Relaxed point defects in Li2CdSiTe2S2 (C2)

Each is one defect in a periodic cell, named by the atoms that it adds and removes. Nearby atoms may have rearranged, and its site needn't be the most stable one. Unless it was free, the lattice is the bulk crystal's, which may come from another functional.

Li in place of one Te atom (Cd6Li13S12Si6Te11, charge +3), loosely relaxed in r2SCAN:
48
Lattice="-4.0656 8.8457 -5.3021 4.0656 8.8457 5.3021 4.7862 0 -10.476" pbc="T T T"
S 1.26 10.462 -13.676
Li 2.352 5.961 -12.232
Li 2.631 11.725 -12.135
Te 0.481 7.768 -11.32
Cd 4.782 14.802 -10.362
Te 2.738 10.649 -9.679
Te 2.764 4.732 -9.618
Li 0.831 8.885 -8.83
S 5.373 7.447 -8.512
Si 3.481 6.695 -8.391
S 5.391 13.238 -8.436
S -1.079 10.191 -8.261
Si 3.66 0.401 -7.848
Si 3.685 12.123 -7.846
Si -2.772 9.07 -7.629
S 1.969 13.238 -7.257
S 1.975 7.364 -7.167
Li -0.144 6.013 -6.97
Li 0.065 11.823 -6.876
Li 2.445 4.026 -6.82
Li 6.492 8.945 -6.848
Te 4.598 10.661 -6.021
Te -1.91 7.635 -5.806
Cd 2.429 14.878 -5.311
Cd 2.455 9.1 -5.118
Cd 1.397 1.971 -4.817
Te 0.542 4.685 -4.603
Te 6.781 7.773 -4.382
Te 0.273 10.709 -4.371
Li 4.582 11.785 -3.611
Li 5.005 5.98 -3.379
Li -1.61 8.935 -3.447
S 3.014 7.322 -3.325
S 2.895 13.395 -3.249
Si 1.326 6.189 -2.671
Si 1.208 12.255 -2.621
S -0.411 7.279 -2.068
S 6.011 10.475 -2.012
S -0.496 13.389 -2.004
Li 4.055 8.902 -1.779
Te 2.254 4.783 -0.826
Te 2.198 10.727 -0.838
Cd 0.092 9.016 -0.203
Cd 0.238 3.037 -0.029
Te 4.455 7.835 0.919
Li 2.543 5.961 1.594
Li 2.549 11.862 1.686
S 3.661 10.32 3.356

Li in place of one Te atom (Cd6Li13S12Si6Te11, charge -1), relaxed in r2SCAN:
48
Lattice="-4.0656 8.8457 -5.3021 4.0656 8.8457 5.3021 4.7862 0 -10.476" pbc="T T T"
S 1.12 10.501 -13.718
Li 2.398 5.97 -12.291
Li 2.397 11.835 -12.03
Te 0.476 7.749 -11.383
Cd 4.807 14.754 -10.413
Cd 4.815 8.928 -10.348
Te 2.627 4.805 -9.826
Te 2.661 10.661 -9.643
Li 0.748 8.856 -8.816
S 5.332 7.346 -8.42
S -1.158 10.252 -8.411
S 5.32 13.2 -8.419
Si 3.52 0.362 -7.864
Si 3.596 12.107 -7.796
Si 3.7 6.064 -7.692
Li 3.49 3.378 -7.579
S 1.892 7.312 -7.323
S 1.933 13.285 -7.187
Li -0.063 11.861 -6.975
Li 6.376 8.854 -6.873
Li -0.035 5.952 -6.828
Te -1.994 7.671 -5.962
Te 4.455 10.581 -5.989
Cd 2.309 8.829 -5.31
Cd 2.479 14.835 -5.189
Cd 3.291 3.813 -4.696
Te 0.29 10.691 -4.461
Te 0.323 4.783 -4.388
Te 6.732 7.665 -4.412
Li -1.659 8.998 -3.554
Li 4.82 11.833 -3.603
Li 4.823 5.854 -3.507
S 2.924 7.406 -3.215
S 2.909 13.281 -3.153
Si 1.236 0.298 -2.555
Si 1.171 6.314 -2.617
Si 1.187 12.139 -2.599
S -0.495 7.49 -1.975
S -0.54 13.288 -2.02
S 5.983 10.416 -1.932
Li 4.04 8.957 -1.617
Te 2.108 4.811 -0.79
Te 2.097 10.681 -0.761
Cd -0.054 3.116 -0.174
Te 4.423 7.704 0.851
Li 2.488 5.994 1.657
Li 2.531 11.832 1.704
S 3.539 10.255 3.28

Li in place of one Te atom (Cd6Li13S12Si6Te11, charge -3), relaxed in r2SCAN:
48
Lattice="-4.0656 8.8457 -5.3021 4.0656 8.8457 5.3021 4.7862 0 -10.476" pbc="T T T"
S 1.306 11.009 -13.385
Li 2.28 6.081 -12.304
Li 3.368 11.336 -12.293
Te 0.389 7.886 -11.549
Cd 4.653 9.047 -10.519
Cd 4.762 3.13 -10.386
Cd 4.68 14.717 -10.315
Te 2.614 4.865 -9.942
Te 2.554 10.828 -9.728
Li 0.748 8.812 -8.951
S 5.176 7.517 -8.652
S 5.306 13.138 -8.374
S -1.175 10.192 -8.299
Si 3.466 0.76 -8.131
Si 3.667 6.083 -7.864
Si 3.55 12.087 -7.768
S 1.829 7.296 -7.36
S 1.889 13.25 -7.126
Li 6.327 8.721 -6.887
Li -0.155 11.874 -6.907
Li -0.071 5.947 -6.779
Li 5.058 4.33 -6.406
Te 4.441 10.535 -5.977
Te -2.082 7.644 -5.848
Cd 2.343 8.728 -5.328
Cd 2.557 14.951 -5.257
Te 6.176 6.658 -5.204
Cd 2.955 3.453 -4.969
Te 0.349 10.64 -4.453
Te 0.238 4.762 -4.32
Li 4.476 5.469 -3.591
Li -1.936 9.139 -3.578
Li 5.022 11.883 -3.554
S 2.892 7.371 -3.184
S 3.066 13.312 -3.247
Si 1.367 12.167 -2.697
Si 1.117 6.329 -2.59
Si 1.185 0.272 -2.45
S -0.573 7.551 -2.101
S -0.297 13.326 -2.117
S 5.954 10.651 -1.734
Li 4.177 9.024 -1.56
Te 2.111 10.686 -0.785
Te 2.071 4.893 -0.718
Te 4.398 7.698 0.937
Li 2.347 6.092 1.849
Li 2.513 11.755 1.811
S 3.531 10.242 3.461

Li in place of one Te atom (Cd6Li13S12Si6Te11, charge +2, atomic moments summing to 0.4 μB), loosely relaxed in r2SCAN:
48
Lattice="-4.0656 8.8457 -5.3021 4.0656 8.8457 5.3021 4.7862 0 -10.476" pbc="T T T"
S 1.179 10.478 -13.683
Li 2.401 5.992 -12.258
Li 2.924 11.511 -12.262
Te 0.478 7.727 -11.311
Cd 4.793 14.823 -10.373
Te 2.706 4.803 -9.747
Te 2.659 10.725 -9.698
Li 0.835 8.895 -8.851
S 5.352 7.416 -8.439
S 5.31 13.272 -8.403
S -1.127 10.232 -8.337
Si 3.601 6.35 -7.933
Si 3.615 0.331 -7.809
Si 3.598 12.152 -7.828
Li 3.637 3.353 -7.62
S 1.903 7.413 -7.242
S 1.882 13.269 -7.234
Li -0.023 5.985 -6.92
Li -0.02 11.838 -6.852
Li 6.389 8.939 -6.848
Te 4.485 10.669 -6.001
Te -1.938 7.676 -5.93
Cd 2.368 8.984 -5.2
Cd 2.395 14.846 -5.247
Cd 1.65 2.506 -4.841
Te 0.293 4.823 -4.427
Te 6.753 7.765 -4.38
Te 0.276 10.72 -4.355
Li 4.771 11.891 -3.597
Li -1.629 8.926 -3.535
Li 4.926 5.99 -3.404
S 2.96 7.36 -3.257
S 2.937 13.366 -3.202
Si 1.249 6.278 -2.578
Si 1.24 12.244 -2.589
Si 1.221 0.246 -2.468
S -0.445 7.428 -1.983
S -0.468 13.39 -1.997
S 6.017 10.456 -1.938
Li 4.009 8.935 -1.692
Te 2.184 4.809 -0.77
Te 2.167 10.735 -0.773
Cd 0.08 3.084 -0.13
Cd 0.05 9.004 0.03
Te 4.411 7.785 0.858
Li 2.514 6.008 1.668
Li 2.432 11.845 1.741
S 3.583 10.297 3.303

Li in place of one Te atom (Cd6Li13S12Si6Te11, charge -2, atomic moments summing to 0.4 μB), relaxed in r2SCAN:
48
Lattice="-4.0656 8.8457 -5.3021 4.0656 8.8457 5.3021 4.7862 0 -10.476" pbc="T T T"
S 1.297 10.974 -13.404
Li 2.265 6.084 -12.282
Li 3.375 11.344 -12.295
Te 0.408 7.901 -11.515
Cd 4.627 9.008 -10.523
Cd 4.771 3.159 -10.395
Cd 4.682 14.74 -10.342
Te 2.618 4.872 -9.941
Te 2.542 10.857 -9.728
Li 0.777 8.843 -8.94
S 5.139 7.503 -8.633
S 5.316 13.179 -8.386
S -1.15 10.246 -8.289
Si 3.528 0.686 -8.154
Si 3.613 6.089 -7.848
Si 3.569 12.114 -7.779
S 1.803 7.323 -7.356
S 1.899 13.26 -7.108
Li 6.315 8.723 -6.873
Li -0.094 5.975 -6.806
Li -0.105 11.865 -6.797
Li 5.009 4.254 -6.473
Te 4.459 10.564 -5.992
Te -2.074 7.685 -5.859
Te 6.14 6.569 -5.282
Cd 2.368 8.754 -5.342
Cd 2.568 14.962 -5.231
Cd 2.641 3.135 -5.015
Te 0.329 4.765 -4.355
Te 0.365 10.618 -4.418
Li -1.904 9.134 -3.572
Li 5.012 11.904 -3.588
Li 4.55 5.569 -3.467
S 2.925 7.394 -3.188
S 3.073 13.313 -3.235
Si 1.372 12.17 -2.686
Si 1.175 6.332 -2.572
Si 1.177 0.309 -2.456
S -0.554 7.506 -2.128
S -0.291 13.335 -2.132
S 5.965 10.611 -1.803
Li 4.131 9.021 -1.558
Te 2.088 10.681 -0.763
Te 2.104 4.904 -0.696
Te 4.406 7.727 0.94
Li 2.514 11.782 1.788
Li 2.345 6.124 1.894
S 3.531 10.276 3.452

Li in place of one Si atom (Cd6Li13S12Si5Te12, charge -3), loosely relaxed in r2SCAN:
48
Lattice="-4.0656 8.8457 -5.3021 4.0656 8.8457 5.3021 4.7862 0 -10.476" pbc="T T T"
S 1.561 10.374 -13.673
Li 2.242 5.968 -12.075
Li 2.347 11.867 -12.149
Te 0.487 7.707 -11.165
Cd 4.589 8.878 -10.465
Cd 4.651 14.893 -10.509
Te 2.784 4.664 -9.718
Te 2.589 10.685 -9.634
Li 0.716 8.81 -8.793
S 5.263 7.329 -8.482
S -1.19 10.356 -8.532
S 5.286 13.306 -8.485
Li 3.591 0.484 -7.857
Si 3.591 6.149 -7.857
Si 3.591 12.172 -7.857
S 1.92 7.329 -7.231
S 1.895 13.306 -7.232
Li -0.045 11.856 -6.96
Li -0.043 5.92 -6.944
Li 6.466 8.809 -6.919
Te -1.947 7.687 -6.117
Te 4.593 10.685 -6.08
Te 4.397 4.665 -5.996
Cd 2.219 2.868 -5.436
Cd 2.594 8.878 -5.248
Cd 2.526 14.889 -5.202
Te 6.704 7.699 -4.551
Te 0.449 10.602 -4.529
Te 0.276 4.77 -4.448
Li -1.537 8.927 -3.684
Li 4.94 5.97 -3.641
Li 4.834 11.867 -3.564
S 2.926 7.351 -3.183
S 2.89 13.233 -3.175
Si 1.197 0.356 -2.62
Si 1.197 6.231 -2.618
Si 1.197 12.079 -2.618
S -0.532 7.352 -2.055
S -0.495 13.235 -2.06
S 5.621 10.375 -2.038
Li 3.933 8.925 -1.555
Te 2.117 4.768 -0.789
Te 1.946 10.601 -0.709
Cd 0.175 2.866 0.2
Te 4.339 7.687 0.88
Li 2.438 5.918 1.706
Li 2.439 11.855 1.721
S 3.585 10.357 3.294

Cd in place of one S atom (Cd7Li12S11Si6Te12, charge +2), relaxed in r2SCAN:
48
Lattice="-4.0656 8.8457 -5.3021 4.0656 8.8457 5.3021 4.7862 0 -10.476" pbc="T T T"
Li 2.35 5.916 -12.295
Li 2.742 11.943 -11.907
Te 0.505 7.714 -11.361
Cd 4.78 8.969 -10.444
Cd 4.831 14.862 -10.408
Te 2.694 4.662 -9.721
Te 2.631 10.616 -9.622
Li 0.723 8.821 -8.842
S 5.294 7.35 -8.462
S -1.159 10.312 -8.466
S 5.3 13.231 -8.466
Cd 4.17 2.631 -8.219
Si 3.586 6.254 -7.894
Si 3.435 0.239 -7.841
Si 3.593 12.132 -7.832
S 1.868 7.312 -7.272
S 1.906 13.271 -7.222
Li -0.098 5.922 -6.858
Li 0.017 11.797 -6.928
Li 6.342 8.846 -6.847
Te 4.469 4.616 -6.108
Te -1.945 7.759 -5.999
Te 4.502 10.644 -6.017
Cd 2.333 9.002 -5.292
Cd 2.456 14.814 -5.212
Cd 2.211 2.927 -5.147
Te 0.224 4.75 -4.383
Te 6.686 7.642 -4.421
Te 0.234 10.734 -4.401
Li -1.397 8.788 -3.56
Li 4.837 5.868 -3.481
Li 4.723 11.684 -3.495
S 2.921 7.38 -3.359
S 2.973 13.275 -3.192
Si 1.251 6.278 -2.654
Si 1.22 0.301 -2.597
Si 1.245 12.19 -2.595
S -0.4 13.414 -2.024
S -0.465 7.334 -1.949
S 5.747 10.169 -1.847
Li 3.813 8.759 -1.598
Te 2.296 4.885 -0.823
Te 2.089 10.665 -0.777
Cd 0.073 3.351 -0.666
Te 4.405 7.681 0.878
Li 2.476 5.971 1.708
Li 2.379 11.754 1.68
S 3.517 10.238 3.257

Cd in place of one S atom (Cd7Li12S11Si6Te12, charge +4), loosely relaxed in r2SCAN:
48
Lattice="-4.0656 8.8457 -5.3021 4.0656 8.8457 5.3021 4.7862 0 -10.476" pbc="T T T"
Li 2.368 5.938 -12.16
Li 2.548 11.942 -12.035
Te 0.493 7.747 -11.416
Cd 4.81 9.069 -10.435
Cd 4.705 14.563 -10.423
Cd 4.583 0.32 -10.035
Te 2.657 4.735 -9.576
Te 2.664 10.721 -9.636
Li 0.827 8.87 -8.853
S 5.297 7.402 -8.5
S -1.069 10.314 -8.442
S 5.341 13.286 -8.379
Si 3.588 6.342 -7.852
Si 3.615 12.173 -7.803
S 1.862 7.409 -7.226
S 1.952 13.363 -7.22
Li 6.23 8.939 -6.983
Li 0.156 11.782 -6.929
Li 0.065 5.873 -6.712
Te 4.542 4.801 -6.046
Te 4.542 10.738 -5.964
Te -2.089 7.721 -5.933
Cd 2.415 9.054 -5.298
Cd 2.4 3.011 -5.125
Cd 2.386 14.78 -5.127
Te 6.373 7.345 -4.507
Te 0.336 10.811 -4.432
Te 0.332 4.735 -4.258
Li -0.697 8.557 -3.721
Li 4.728 11.826 -3.498
Li 4.294 5.55 -3.301
S 2.915 7.509 -3.268
S 2.97 13.396 -3.076
Si 1.285 0.369 -2.617
Si 1.274 12.215 -2.562
Si 1.315 6.328 -2.536
Si 7.164 8.751 -2.474
S -0.467 13.354 -2.089
S 5.913 10.31 -1.948
S -0.429 7.316 -1.82
Li 3.883 8.926 -1.587
Te 2.434 4.891 -0.795
Te 2.145 10.758 -0.719
Cd -0.003 3.714 -0.544
Te 4.407 7.788 0.886
Li 2.472 6.03 1.71
Li 2.378 11.818 1.763
S 3.606 10.326 3.441

Cd in place of one S atom (Cd7Li12S11Si6Te12, charge -2), loosely relaxed in r2SCAN:
48
Lattice="-4.0656 8.8457 -5.3021 4.0656 8.8457 5.3021 4.7862 0 -10.476" pbc="T T T"
Cd 1.021 10.532 -13.455
Li 2.612 12.389 -12.322
Li 2.213 6.081 -12.106
Te -0.014 7.373 -11.238
Te 2.411 10.245 -10.929
Cd 4.884 14.901 -10.229
Te 2.702 4.841 -9.746
Li 0.816 8.887 -9.162
S -1.124 10.295 -8.51
S 5.232 7.437 -8.411
S 5.384 13.35 -8.327
Si 3.602 11.966 -8.085
Si 3.487 6.298 -7.899
S 1.84 7.533 -7.313
S 1.826 13.087 -7.32
Li -0.147 6.16 -6.88
Li -0.069 11.764 -6.894
Li 6.465 8.984 -6.794
Te 4.356 4.668 -6.132
Te 4.6 10.749 -5.96
Te -1.973 7.95 -5.805
Cd 2.296 2.803 -5.335
Cd 2.532 9.071 -5.296
Cd 2.033 14.478 -5.199
Te 0.353 4.719 -4.573
Te 6.587 7.514 -4.471
Te 0.397 10.746 -4.338
Li 4.781 5.737 -3.549
Li 4.939 11.833 -3.51
S 2.934 7.396 -3.36
Li -1.355 9.126 -3.187
S 3.013 13.269 -3.078
Si 1.277 6.208 -2.77
Si 1.197 0.42 -2.484
Si 7.282 8.923 -2.461
Si 1.289 12.194 -2.48
S -0.445 7.236 -2.099
S -0.256 13.572 -1.993
S 5.54 10.105 -1.906
Li 3.692 8.729 -1.478
Te 2.28 4.914 -0.888
Te 2.022 10.673 -0.598
Cd -0.043 8.822 -0.061
Cd 0.354 3.181 0.19
Te 4.294 7.753 1.053
Li 2.362 6.004 1.696
Li 2.483 11.957 1.806
S 3.634 10.489 3.383

Cd in place of one S atom (Cd7Li12S11Si6Te12, charge +1, atomic moments summing to 0.5 μB), loosely relaxed in r2SCAN:
48
Lattice="-4.0656 8.8457 -5.3021 4.0656 8.8457 5.3021 4.7862 0 -10.476" pbc="T T T"
Li 2.345 5.904 -12.197
Li 2.761 12.086 -11.8
Te 0.419 7.663 -11.31
Cd 4.765 8.893 -10.438
Cd 4.824 14.922 -10.387
Te 2.729 4.627 -9.734
Te 2.647 10.598 -9.632
Li 0.717 8.816 -8.847
S -1.169 10.312 -8.505
S 5.294 13.264 -8.466
S 5.283 7.305 -8.438
Cd 4.651 2.438 -8.233
Si 3.558 6.185 -7.911
Si 3.362 0.268 -7.758
Si 3.6 12.137 -7.844
S 1.868 7.307 -7.287
S 1.896 13.26 -7.252
Li -0.01 11.808 -6.963
Li -0.116 5.956 -6.901
Li 6.401 8.851 -6.864
Te 4.419 4.565 -6.1
Te -1.944 7.81 -5.997
Te 4.526 10.651 -6.043
Cd 2.34 9.026 -5.348
Cd 2.173 2.914 -5.207
Cd 2.397 14.764 -5.187
Te 0.208 4.775 -4.453
Te 6.665 7.669 -4.395
Te 0.243 10.747 -4.422
Li 4.793 5.865 -3.532
Li -1.535 8.929 -3.545
Li 4.825 11.72 -3.516
S 2.884 7.425 -3.408
S 2.987 13.231 -3.185
Si 1.206 6.313 -2.73
Si 1.197 0.326 -2.61
Si 1.248 12.167 -2.585
S -0.511 7.376 -2.022
S -0.354 13.453 -2.024
S 5.642 10.15 -1.836
Li 3.758 8.729 -1.571
Te 2.301 4.948 -0.933
Te 2.05 10.651 -0.738
Cd 0.31 3.188 -0.369
Te 4.355 7.656 0.911
Li 2.416 5.888 1.666
Li 2.406 11.816 1.705
S 3.551 10.317 3.259

Cd in place of one S atom (Cd7Li12S11Si6Te12, charge +3, atomic moments summing to 0.5 μB), loosely relaxed in r2SCAN:
48
Lattice="-4.0656 8.8457 -5.3021 4.0656 8.8457 5.3021 4.7862 0 -10.476" pbc="T T T"
Li 2.342 5.961 -12.189
Li 2.551 11.898 -12.053
Te 0.482 7.755 -11.376
Cd 4.798 9.019 -10.41
Cd 4.668 14.649 -10.403
Cd 4.773 0.571 -9.898
Te 2.609 4.761 -9.642
Te 2.663 10.697 -9.634
Li 0.819 8.859 -8.842
S 5.284 7.372 -8.468
S -1.099 10.311 -8.46
S 5.328 13.274 -8.398
Si 3.578 6.278 -7.849
Si 3.607 12.166 -7.806
S 1.862 7.373 -7.223
S 1.936 13.341 -7.213
Li 6.272 8.875 -6.902
Li 0.101 11.799 -6.944
Li 0.027 5.884 -6.725
Te 4.511 4.681 -6.102
Te 4.532 10.712 -5.977
Te -2.083 7.735 -5.935
Cd 2.413 9.011 -5.28
Cd 2.383 3 -5.179
Cd 2.425 14.818 -5.154
Te 6.473 7.468 -4.451
Te 0.33 10.795 -4.431
Te 0.32 4.716 -4.289
Li -0.879 8.648 -3.643
Li 4.513 5.654 -3.465
Li 4.755 11.817 -3.497
S 2.927 7.456 -3.272
S 2.957 13.376 -3.091
Si 1.262 0.36 -2.621
Si 1.302 6.291 -2.571
Si 1.264 12.205 -2.551
Si 7.337 8.948 -2.513
S -0.467 13.343 -2.05
S 5.856 10.303 -1.922
S -0.428 7.303 -1.845
Li 3.909 8.882 -1.589
Te 2.386 4.873 -0.795
Te 2.126 10.712 -0.728
Cd -0.027 3.688 -0.49
Te 4.384 7.754 0.902
Li 2.453 5.991 1.726
Li 2.383 11.808 1.749
S 3.599 10.321 3.439

Cd in place of one S atom (Cd7Li12S11Si6Te12, charge -1, atomic moments summing to 0.4 μB), loosely relaxed in r2SCAN:
48
Lattice="-4.0656 8.8457 -5.3021 4.0656 8.8457 5.3021 4.7862 0 -10.476" pbc="T T T"
Cd 1.147 10.808 -13.318
Li 2.263 6.015 -12.172
Li 2.796 12.203 -11.839
Te 0.234 7.591 -11.281
Cd 4.679 8.858 -10.475
Cd 4.828 14.962 -10.356
Te 2.72 4.729 -9.818
Te 2.655 10.677 -9.724
Li 0.734 8.853 -8.938
S -1.184 10.318 -8.54
S 5.248 7.312 -8.447
S 5.286 13.294 -8.44
Si 3.51 6.167 -7.952
Si 3.591 12.128 -7.84
S 1.845 7.356 -7.318
S 1.866 13.236 -7.256
Li -0.072 11.836 -6.987
Li -0.133 6.011 -6.913
Li 6.482 8.841 -6.885
Te 4.352 4.529 -6.154
Te 4.579 10.647 -6.063
Te -1.934 7.875 -5.955
Cd 2.414 9.016 -5.39
Cd 2.145 2.867 -5.302
Cd 2.299 14.702 -5.138
Te 0.202 4.763 -4.502
Te 0.381 10.769 -4.471
Te 6.619 7.624 -4.417
Li 4.756 5.805 -3.616
Li 4.957 11.756 -3.562
Li -1.484 9.147 -3.515
S 2.869 7.414 -3.437
S 3.048 13.2 -3.153
Si 1.181 6.306 -2.766
Si 1.167 0.375 -2.577
Si 1.294 12.154 -2.57
Si 7.367 9.159 -2.461
S -0.535 7.407 -2.107
S -0.264 13.499 -2.035
S 5.508 10.112 -1.872
Li 3.678 8.673 -1.535
Te 2.249 4.961 -0.97
Te 1.998 10.627 -0.689
Cd 0.418 3.05 0.054
Te 4.297 7.669 0.98
Li 2.343 5.829 1.663
Li 2.409 11.842 1.765
S 3.576 10.388 3.315

Cd in place of one Te atom (Cd7Li12S12Si6Te11, charge -2), relaxed in r2SCAN:
48
Lattice="-4.0656 8.8457 -5.3021 4.0656 8.8457 5.3021 4.7862 0 -10.476" pbc="T T T"
S 1.256 10.564 -13.675
Li 2.309 6.041 -12.437
Li 2.723 11.681 -12.123
Te 0.523 7.843 -11.33
Cd 3.308 14.147 -10.424
Te 2.728 4.861 -9.934
Te 2.704 10.578 -9.62
Li 0.776 8.84 -8.787
S 5.388 7.462 -8.56
S 5.151 13.303 -8.588
S -1.148 10.22 -8.358
Si 3.745 6.165 -7.943
Si 3.624 12.085 -7.782
Si 3.58 0.627 -7.7
S 1.929 7.276 -7.365
S 1.935 13.216 -7.118
S 2 1.827 -6.988
Li -0.069 11.844 -6.938
Li -0.155 6.027 -6.844
Li 6.476 8.784 -6.795
Te -2.317 7.52 -6.011
Te 4.589 10.613 -5.984
Cd 4.722 4.868 -5.926
Cd 2.464 8.794 -5.379
Cd 2.529 14.901 -5.214
Cd 2.793 3.356 -4.803
Te 0.4 10.56 -4.578
Te 0.24 4.766 -4.423
Te 6.627 7.965 -4.113
Li -1.687 8.946 -3.776
Li 5.063 11.921 -3.528
Li 4.827 5.808 -3.323
S 2.927 7.333 -3.267
S 3.056 13.27 -3.269
Si 1.332 12.099 -2.775
Si 1.16 6.277 -2.664
Si 1.202 0.247 -2.533
S -0.384 13.208 -2.268
S -0.5 7.493 -2.096
Li 4.283 8.967 -1.801
Te 2.21 10.662 -0.895
Te 2.104 4.804 -0.817
Cd -0.017 3.042 -0.097
Cd 0.102 8.978 -0.056
Te 4.442 7.756 0.748
Li 2.539 6.007 1.62
Li 2.359 11.847 1.631
S 3.538 10.301 3.225

Cd in place of one Te atom (Cd7Li12S12Si6Te11, charge -4), loosely relaxed in r2SCAN:
48
Lattice="-4.0656 8.8457 -5.3021 4.0656 8.8457 5.3021 4.7862 0 -10.476" pbc="T T T"
S 1.476 10.45 -13.64
Li 2.253 5.989 -12.249
Li 2.579 11.803 -12.141
Te 0.352 7.778 -11.534
Cd 4.459 14.664 -10.464
Cd 4.866 3.085 -10.259
Te 2.712 4.834 -9.829
Te 2.64 10.681 -9.667
Li 0.631 8.891 -9.054
S 5.216 7.534 -8.667
S -1.239 10.216 -8.353
S 5.267 13.167 -8.447
Si 3.488 0.623 -8.155
Si 3.573 6.308 -7.845
Si 3.575 12.053 -7.776
S 1.684 7.489 -7.452
S 1.889 13.182 -7.133
S 1.987 1.806 -7
Li 6.34 8.734 -6.903
Li -0.115 11.787 -6.916
Li -0.094 5.983 -6.848
Cd 5.028 4.881 -6.279
Te 4.517 10.57 -5.956
Te -2.171 7.534 -5.945
Cd 2.391 8.763 -5.378
Cd 2.494 14.893 -5.23
Cd 3.051 3.384 -5.043
Te 6.143 7.098 -4.756
Te 0.421 10.604 -4.493
Te 0.297 4.741 -4.414
Li -1.59 8.945 -3.685
Li 4.453 5.475 -3.483
Li 5.054 11.885 -3.485
S 2.866 7.378 -3.203
S 3.071 13.282 -3.25
Si 1.372 12.111 -2.66
Si 1.13 6.272 -2.634
Si 1.136 0.252 -2.49
S -0.567 7.438 -2.07
S -0.398 13.169 -2.124
Li 4.288 8.971 -1.572
Te 2.107 4.828 -0.782
Te 2.218 10.639 -0.767
Cd -0.03 9.061 -0.121
Te 4.305 7.62 0.948
Li 2.514 11.785 1.772
Li 2.143 5.827 1.874
S 3.518 10.26 3.44

Cd in place of one Te atom (Cd7Li12S12Si6Te11, charge -1, atomic moments summing to 0.5 μB), loosely relaxed in r2SCAN:
48
Lattice="-4.0656 8.8457 -5.3021 4.0656 8.8457 5.3021 4.7862 0 -10.476" pbc="T T T"
S 1.27 10.508 -13.719
Li 2.325 6.025 -12.387
Li 2.73 11.586 -12.157
Te 0.507 7.808 -11.347
Cd 3.373 14.104 -10.325
Te 2.707 4.849 -9.899
Te 2.731 10.573 -9.621
Li 0.765 8.863 -8.832
S 5.367 7.407 -8.509
S 5.172 13.285 -8.544
S -1.116 10.28 -8.397
Si 3.658 6.186 -7.916
Si 3.617 0.565 -7.75
Si 3.633 12.058 -7.755
S 1.882 7.335 -7.364
S 2.01 1.781 -7.086
S 1.938 13.189 -7.101
Li -0.158 6.067 -6.89
Li 6.498 8.826 -6.858
Li -0.059 11.833 -6.883
Te -2.272 7.578 -6.053
Te 4.581 10.584 -5.97
Cd 4.722 4.929 -5.898
Cd 2.413 8.832 -5.352
Cd 2.504 14.885 -5.194
Cd 2.657 3.2 -4.955
Te 0.331 4.79 -4.488
Te 0.361 10.59 -4.505
Te 6.668 7.929 -4.201
Li -1.676 8.906 -3.758
Li 4.992 11.929 -3.561
S 2.965 7.324 -3.292
Li 4.958 5.937 -3.219
S 2.996 13.279 -3.228
Si 1.211 6.265 -2.663
Si 1.273 12.127 -2.708
Si 1.218 0.305 -2.563
S -0.459 13.25 -2.202
S -0.472 7.449 -2.106
Li 4.205 8.99 -1.78
Te 2.172 10.665 -0.863
Te 2.119 4.798 -0.814
Cd -0.015 3.062 -0.089
Cd 0.102 8.913 -0.03
Te 4.451 7.791 0.741
Li 2.553 6.029 1.598
Li 2.423 11.883 1.61
S 3.557 10.352 3.204

Cd in place of one Te atom (Cd7Li12S12Si6Te11, charge -3, atomic moments summing to 0.4 μB), loosely relaxed in r2SCAN:
48
Lattice="-4.0656 8.8457 -5.3021 4.0656 8.8457 5.3021 4.7862 0 -10.476" pbc="T T T"
S 1.376 10.555 -13.63
Li 2.256 6.025 -12.265
Li 2.531 11.857 -12.099
Te 0.369 7.814 -11.529
Cd 4.818 3.059 -10.367
Cd 4.618 14.655 -10.447
Te 2.678 4.83 -9.876
Te 2.646 10.695 -9.667
Li 0.686 8.86 -9.019
S 5.231 7.519 -8.69
S 5.308 13.156 -8.418
S -1.198 10.212 -8.348
Si 3.445 0.612 -8.154
Si 3.614 6.265 -7.933
Si 3.6 12.05 -7.772
S 1.771 7.422 -7.435
S 1.918 13.173 -7.108
S 1.93 1.776 -7.018
Li -0.06 5.957 -6.853
Li 6.349 8.718 -6.911
Li -0.097 11.792 -6.889
Cd 4.752 4.898 -6.116
Te 4.54 10.558 -5.953
Te -2.092 7.589 -5.942
Cd 2.414 8.762 -5.365
Cd 2.528 14.904 -5.236
Cd 2.903 3.274 -5
Te 6.223 6.978 -4.851
Te 0.403 10.584 -4.488
Te 0.301 4.736 -4.407
Li -1.673 9.01 -3.63
Li 5.011 11.886 -3.486
Li 4.511 5.504 -3.389
S 2.895 7.37 -3.199
S 3.02 13.279 -3.237
Si 1.325 12.104 -2.683
Si 1.148 6.277 -2.631
Si 1.159 0.253 -2.505
S -0.554 7.446 -2.092
S -0.402 13.199 -2.127
Li 4.221 8.982 -1.57
Te 2.105 4.825 -0.774
Te 2.176 10.665 -0.792
Cd -0.045 9.056 -0.134
Te 4.343 7.64 0.923
Li 2.258 5.922 1.827
Li 2.521 11.778 1.76
S 3.522 10.242 3.402
